Relaxed structures: Cmcm YGe3(001) on P-3m1 CaMg2Sb2(0001)

3 cells of YGe3(001) on 7 of CaMg2Sb2(0001), with [100] along [5-4-10]; the film is strained by +2.6% and +1.3% in the plane and −1.0% along its normal. The learned potential PET-MAD placed the film on the substrate, for up to three pairs of terminations. DFT then relaxed up to 6 Å on each side of the interface, with the rest of the substrate held and the rest of the film rigid, and the same atoms of each slab alone.

The interface (21 Ca, 54 Ge, 42 Mg, 42 Sb and 18 Y atoms), relaxed in r2SCAN+rVV10:
177
Lattice="-2.3259 12.0857 0 -9.3036 -8.0572 0 0 0 46.08" pbc="T T F"
Mg -9.306 -2.681 6.81
Mg -4.655 -2.681 6.81
Mg -6.981 1.347 6.81
Mg -2.329 1.347 6.81
Mg -9.306 5.376 6.81
Mg -4.655 5.376 6.81
Mg -2.329 9.404 6.81
Sb -9.305 -5.368 7.405
Sb -6.979 -1.34 7.405
Sb -2.327 -1.34 7.405
Sb -9.305 2.689 7.405
Sb -4.653 2.689 7.405
Sb -6.979 6.717 7.405
Sb -2.327 6.717 7.405
Ca -9.3 -8.055 9.361
Ca -6.974 -4.027 9.361
Ca -9.3 0.002 9.361
Ca -4.648 0.002 9.361
Ca -6.974 4.031 9.361
Ca -2.322 4.031 9.361
Ca -4.648 8.059 9.361
Sb -9.304 -2.686 11.188
Sb -4.652 -2.686 11.188
Sb -6.978 1.343 11.188
Sb -2.326 1.343 11.188
Sb -9.304 5.371 11.188
Sb -4.652 5.371 11.188
Sb -2.326 9.4 11.188
Mg -9.304 -5.371 12.115
Mg -6.978 -1.343 12.115
Mg -2.326 -1.343 12.115
Mg -9.304 2.686 12.115
Mg -4.652 2.686 12.115
Mg -6.978 6.714 12.115
Mg -2.326 6.714 12.115
Mg -9.304 -2.686 14.093
Mg -4.652 -2.686 14.093
Mg -6.978 1.343 14.093
Mg -2.326 1.343 14.093
Mg -9.304 5.371 14.093
Mg -4.652 5.371 14.093
Mg -2.326 9.4 14.093
Sb -9.304 -5.371 15.021
Sb -6.978 -1.343 15.021
Sb -2.326 -1.343 15.021
Sb -9.304 2.686 15.021
Sb -4.652 2.686 15.021
Sb -6.978 6.714 15.021
Sb -2.326 6.714 15.021
Ca -6.978 -4.029 16.873
Ca -9.304 0 16.873
Ca -4.652 0 16.873
Ca 0 0 16.873
Ca -6.978 4.029 16.873
Ca -2.326 4.029 16.873
Ca -4.652 8.057 16.873
Sb -9.304 -2.686 18.726
Sb -4.652 -2.686 18.726
Sb -6.978 1.343 18.726
Sb -2.326 1.343 18.726
Sb -9.304 5.371 18.726
Sb -4.652 5.371 18.726
Sb -2.326 9.4 18.726
Mg -9.304 -5.371 19.653
Mg -6.978 -1.343 19.653
Mg -2.326 -1.343 19.653
Mg -9.304 2.686 19.653
Mg -4.652 2.686 19.653
Mg -6.978 6.714 19.653
Mg -2.326 6.714 19.653
Mg -9.304 -2.686 21.631
Mg -4.652 -2.686 21.631
Mg -6.978 1.343 21.631
Mg -2.326 1.343 21.631
Mg -9.304 5.371 21.631
Mg -4.652 5.371 21.631
Mg -2.326 9.4 21.631
Sb -6.983 -1.361 22.522
Sb -2.311 -1.359 22.548
Sb -4.665 2.685 22.506
Sb -9.297 -5.37 22.56
Sb -9.322 2.677 22.593
Sb -6.985 6.715 22.555
Sb -2.315 6.749 22.594
Ca -4.692 -0.055 24.306
Ca -2.393 4.056 24.333
Ca -6.948 -4.008 24.432
Ca -9.171 -0.032 24.398
Ca -0.026 -0.001 24.446
Ca -6.953 4.021 24.368
Ca -4.705 8.08 24.424
Sb -2.467 1.332 25.91
Sb -4.691 5.374 26.148
Sb -4.59 -2.671 26.238
Sb -6.889 1.329 26.164
Sb -9.25 -2.676 26.275
Sb -9.409 5.447 26.408
Mg -9.593 -5.388 26.892
Sb -2.308 9.626 26.879
Mg -9.017 2.792 27.027
Mg -2.37 6.674 27.013
Mg -6.953 6.727 27.092
Mg -6.858 -1.304 27.158
Mg -4.539 2.719 27.223
Mg -2.955 -0.789 27.658
Ge -1.739 2.249 29.254
Ge -3.562 10.021 29.342
Y -9.285 -3.275 29.418
Y -10.031 0.563 29.437
Y -10.769 4.706 29.355
Ge -5.028 -0.494 29.509
Ge -5.802 3.535 29.478
Ge -2.66 6.216 29.546
Ge -6.619 7.596 29.594
Ge -6.745 -4.915 29.693
Ge -8.219 3.106 29.679
Ge -7.444 -0.912 29.841
Ge -5.961 5.494 31.143
Ge -4.411 -2.466 31.195
Y -2.595 0.017 31.209
Ge -5.184 1.538 31.171
Ge -7.646 1.196 31.345
Ge -11.273 2.499 31.281
Y -3.358 3.974 31.275
Ge -8.444 5.188 31.278
Ge -9.716 -5.546 31.378
Ge -6.864 -2.855 31.396
Y -4.193 7.96 31.372
Ge -10.481 -1.519 31.46
Ge -3.546 10.262 33.236
Ge -6.534 -4.971 33.345
Y -9.153 -3.376 33.35
Ge -4.889 -0.392 33.344
Y -9.95 0.685 33.328
Ge -1.993 2.188 33.278
Ge -5.685 3.652 33.329
Y -10.713 4.705 33.298
Ge -2.78 6.197 33.319
Ge -7.302 -0.936 33.368
Ge -8.096 3.106 33.404
Ge -6.457 7.662 33.36
Ge -4.433 -2.444 35.082
Ge -5.208 1.584 35.082
Ge -5.984 5.613 35.082
Ge -9.729 -5.549 35.239
Ge -6.88 -2.908 35.197
Ge -10.504 -1.52 35.239
Y -2.592 0 35.242
Ge -7.655 1.121 35.197
Ge -11.279 2.509 35.239
Y -3.367 4.028 35.242
Ge -8.43 5.149 35.197
Y -4.142 8.057 35.242
Ge -6.571 -4.95 37.161
Ge -7.347 -0.922 37.161
Ge -1.942 2.215 37.166
Ge -8.122 3.107 37.161
Ge -2.717 6.243 37.166
Ge -3.492 10.272 37.166
Y -9.181 -3.36 37.325
Ge -4.899 -0.42 37.276
Y -9.957 0.668 37.325
Ge -5.674 3.608 37.276
Y -10.732 4.697 37.325
Ge -6.449 7.637 37.276
Ge -6.645 -2.866 38.836
Ge -7.421 1.162 38.836
Ge -8.196 5.191 38.836
Ge -4.278 -2.401 38.954
Ge -5.053 1.627 38.954
Ge -5.828 5.656 38.954
Y -2.503 0.023 39.084
Y -3.278 4.052 39.084
Y -4.053 8.08 39.084
Ge -0.742 2.447 39.303
Ge -1.517 6.475 39.303
Ge -2.293 10.504 39.303

The strained slab of Cmcm YGe3(001) alone (54 Ge and 18 Y atoms), relaxed in r2SCAN+rVV10:
72
Lattice="-2.3259 12.0857 0 -9.3036 -8.0572 0 0 0 23.04" pbc="T T F"
Ge -1.752 2.256 6.533
Ge -2.527 6.285 6.533
Ge -3.303 10.313 6.533
Y -9.326 -3.382 6.673
Y -10.102 0.647 6.673
Y -10.877 4.675 6.673
Ge -6.733 -4.992 6.807
Ge -7.508 -0.964 6.806
Ge -8.284 3.064 6.806
Ge -5.138 -0.479 6.885
Ge -5.913 3.548 6.885
Ge -6.689 7.577 6.886
Ge -6.857 -2.968 8.481
Y -2.617 0.015 8.458
Ge -7.633 1.06 8.481
Y -3.392 4.043 8.458
Ge -8.407 5.088 8.48
Y -4.167 8.072 8.458
Ge -4.422 -2.415 8.559
Ge -5.198 1.614 8.561
Ge -0.484 2.503 8.637
Ge -5.972 5.642 8.56
Ge -1.259 6.531 8.637
Ge -2.035 10.56 8.637
Ge -2.05 2.199 10.539
Ge -2.825 6.228 10.539
Ge -3.6 10.256 10.539
Y -9.173 -3.35 10.552
Ge -4.908 -0.469 10.558
Y -9.948 0.679 10.551
Ge -5.683 3.56 10.558
Y -10.724 4.707 10.551
Ge -6.458 7.589 10.558
Ge -6.574 -4.907 10.662
Ge -7.35 -0.878 10.661
Ge -8.125 3.151 10.661
Ge -4.454 -2.445 12.316
Ge -5.229 1.584 12.316
Ge -6.004 5.613 12.316
Ge -6.901 -2.908 12.431
Ge -7.676 1.12 12.431
Ge -8.451 5.149 12.431
Ge -9.75 -5.549 12.473
Ge -10.525 -1.521 12.473
Y -2.613 -0.001 12.476
Ge -11.3 2.508 12.473
Y -3.388 4.028 12.476
Y -4.163 8.056 12.476
Ge -6.592 -4.951 14.395
Ge -7.368 -0.922 14.395
Ge -1.963 2.214 14.4
Ge -8.143 3.106 14.395
Ge -2.738 6.243 14.4
Ge -3.513 10.272 14.4
Ge -4.92 -0.421 14.51
Ge -5.695 3.608 14.51
Ge -6.47 7.636 14.51
Y -9.202 -3.361 14.559
Y -9.978 0.668 14.559
Y -10.753 4.697 14.559
Ge -6.666 -2.867 16.07
Ge -7.442 1.162 16.07
Ge -8.217 5.19 16.07
Ge -4.299 -2.402 16.188
Ge -5.074 1.627 16.188
Ge -5.849 5.655 16.188
Y -2.524 0.023 16.318
Y -3.299 4.051 16.318
Y -4.074 8.08 16.318
Ge -0.763 2.446 16.537
Ge -1.538 6.475 16.537
Ge -2.314 10.503 16.537
